Relaxed crystal structures

YAlC (Cmcm), relaxed in optB86b-vdW:
{"group": "Cmcm", "cell": {"a": 3.401, "b": 11.358, "c": 5.03}, "sites": [["Y", "4c", 0, 0.1722, 0.25], ["Al", "4c", 0, 0.4302, 0.25], ["C", "4c", 0, 0.8271, 0.25]]}

YAlC (Cmcm), relaxed in optB86b-vdW:
{"group": "Cmcm", "cell": {"a": 3.585, "b": 16.034, "c": 3.694}, "sites": [["Y", "4c", 0, 0.176, 0.25], ["Al", "4c", 0, 0.445, 0.25], ["C", "4c", 0, 0.3255, 0.25]]}

Y8C3N (R-3m), relaxed in optB86b-vdW:
{"group": "R-3m", "cell": {"a": 7.118, "c": 17.999}, "sites": [["Y", "6c", 0, 0, 0.2437], ["Y", "18h", 0.1662, 0.8338, 0.5742], ["C", "9d", 0.5, 0, 0.5], ["N", "3b", 0, 0, 0.5]]}

Y6C2N (C2/m), relaxed in optB86b-vdW:
{"group": "C2/m", "cell": {"a": 15.786, "b": 3.551, "c": 7.237, "beta": 105.03}, "sites": [["Y", "4i", 0.1602, 0, 0.0939], ["Y", "4i", 0.1719, 0, 0.5706], ["Y", "4i", 0.4945, 0, 0.7654], ["C", "4i", 0.3357, 0, 0.6713], ["N", "2a", 0, 0, 0]]}

Y8C3O (R-3m), relaxed in optB86b-vdW:
{"group": "R-3m", "cell": {"a": 7.106, "c": 17.827}, "sites": [["Y", "6c", 0, 0, 0.2449], ["Y", "18h", 0.1647, 0.8353, 0.0909], ["C", "9d", 0.5, 0, 0.5], ["O", "3b", 0, 0, 0.5]]}
